Relaxed structures: Fm-3m Cu(110) on P63/mmc MoTe2(0001)

5 cells of Cu(110) on 4 of MoTe2(0001), with [001] along [11-20]; the film is strained by −0.7% and −2.7% in the plane and +1.3% along its normal. The learned potential PET-MAD placed the film on the substrate, for up to three pairs of terminations. DFT then relaxed up to 6 Å on each side of the interface, with the rest of the substrate held and the rest of the film rigid, and the same atoms of each slab alone.

The interface (Cu50Mo16Te32), relaxed in r2SCAN+rVV10:
98
Lattice="3.5458 0 0 0 12.2831 0 0 0 51.84" pbc="T T F"
Te 1.768 1.024 6.681
Te 3.541 4.094 6.681
Te 1.768 7.165 6.681
Te 3.541 10.236 6.681
Mo 3.539 2.048 8.47
Mo 1.766 5.119 8.47
Mo 3.539 8.19 8.47
Mo 1.766 11.26 8.47
Te 1.767 1.024 10.264
Te 3.54 4.094 10.264
Te 1.767 7.165 10.264
Te 3.54 10.236 10.264
Te 0 2.047 13.742
Te 1.773 5.118 13.742
Te 0 8.189 13.742
Te 1.773 11.259 13.742
Mo 1.773 1.024 15.537
Mo 0 4.094 15.537
Mo 1.773 7.165 15.537
Mo 0 10.236 15.537
Te 0 2.047 17.333
Te 1.773 5.118 17.333
Te 0 8.189 17.333
Te 1.773 11.259 17.333
Te 1.773 1.024 20.862
Te 0 4.094 20.862
Te 1.773 7.165 20.862
Te 0 10.236 20.862
Mo 0 2.047 22.657
Mo 1.773 5.118 22.657
Mo 0 8.189 22.657
Mo 1.773 11.259 22.657
Te 1.773 1.024 24.453
Te 0 4.094 24.453
Te 1.773 7.165 24.453
Te 0 10.236 24.453
Te 0.001 2.03 27.943
Te 1.747 5.115 27.909
Te 3.545 8.207 27.928
Te 1.737 11.26 27.954
Mo 1.778 1.018 29.746
Mo 3.516 4.095 29.705
Mo 1.777 7.159 29.705
Mo 3.503 10.242 29.747
Te 0.021 2.066 31.535
Te 1.732 5.121 31.496
Te 0.016 8.165 31.506
Te 1.711 11.256 31.569
Cu 0.827 0.288 33.907
Cu 0.816 2.738 33.939
Cu 0.851 5.213 33.932
Cu 0.802 7.687 33.933
Cu 0.856 10.136 33.916
Cu 2.592 1.511 35.15
Cu 2.606 3.973 35.145
Cu 2.603 6.447 35.142
Cu 2.596 8.912 35.143
Cu 2.618 11.357 35.142
Cu 0.83 0.297 36.42
Cu 0.831 2.756 36.427
Cu 0.823 5.211 36.419
Cu 0.835 7.665 36.42
Cu 0.826 10.122 36.419
Cu 2.607 1.524 37.7
Cu 2.598 3.982 37.7
Cu 2.601 6.437 37.697
Cu 2.605 8.894 37.696
Cu 2.596 11.35 37.694
Cu 0.829 0.297 38.958
Cu 0.828 2.755 38.961
Cu 0.827 5.209 38.959
Cu 0.829 7.662 38.958
Cu 0.827 10.12 38.958
Cu 2.601 1.523 40.239
Cu 2.601 3.98 40.239
Cu 2.601 6.437 40.239
Cu 2.601 8.893 40.239
Cu 2.601 11.35 40.239
Cu 0.828 0.295 41.493
Cu 0.828 2.752 41.493
Cu 0.828 5.208 41.493
Cu 0.828 7.665 41.493
Cu 0.828 10.122 41.493
Cu 2.6 1.525 42.746
Cu 2.6 3.982 42.746
Cu 2.6 6.438 42.746
Cu 2.6 8.895 42.746
Cu 2.6 11.352 42.746
Cu 0.826 0.293 44.047
Cu 0.826 2.75 44.047
Cu 0.826 5.207 44.047
Cu 0.826 7.663 44.047
Cu 0.826 10.12 44.047
Cu 2.598 1.52 45.209
Cu 2.598 3.977 45.209
Cu 2.598 6.434 45.209
Cu 2.598 8.89 45.209
Cu 2.598 11.347 45.209

The strained slab of Fm-3m Cu(110) alone (Cu50), relaxed in r2SCAN+rVV10:
50
Lattice="3.5458 0 0 0 12.2831 0 0 0 25.6" pbc="T T F"
Cu 0.818 0.293 7.121
Cu 0.818 2.75 7.121
Cu 0.818 5.206 7.121
Cu 0.818 7.663 7.121
Cu 0.818 10.12 7.121
Cu 2.591 1.522 8.286
Cu 2.591 3.978 8.286
Cu 2.591 6.435 8.286
Cu 2.591 8.891 8.286
Cu 2.591 11.348 8.285
Cu 0.819 0.293 9.614
Cu 0.819 2.75 9.614
Cu 0.819 5.206 9.614
Cu 0.819 7.663 9.614
Cu 0.819 10.119 9.614
Cu 2.591 1.521 10.871
Cu 2.591 3.978 10.871
Cu 2.591 6.434 10.871
Cu 2.591 8.891 10.871
Cu 2.591 11.347 10.871
Cu 0.819 0.292 12.155
Cu 0.819 2.749 12.155
Cu 0.819 5.206 12.155
Cu 0.819 7.662 12.155
Cu 0.819 10.119 12.155
Cu 2.592 1.52 13.431
Cu 2.592 3.977 13.431
Cu 2.592 6.434 13.431
Cu 2.592 8.89 13.431
Cu 2.592 11.347 13.431
Cu 0.819 0.292 14.685
Cu 0.819 2.749 14.685
Cu 0.819 5.205 14.685
Cu 0.819 7.662 14.685
Cu 0.819 10.119 14.685
Cu 2.591 1.522 15.938
Cu 2.591 3.979 15.938
Cu 2.591 6.436 15.938
Cu 2.591 8.892 15.938
Cu 2.591 11.349 15.938
Cu 0.817 0.29 17.239
Cu 0.817 2.747 17.239
Cu 0.817 5.204 17.239
Cu 0.817 7.66 17.239
Cu 0.817 10.117 17.239
Cu 2.589 1.517 18.401
Cu 2.589 3.974 18.401
Cu 2.589 6.431 18.401
Cu 2.589 8.887 18.401
Cu 2.589 11.344 18.401
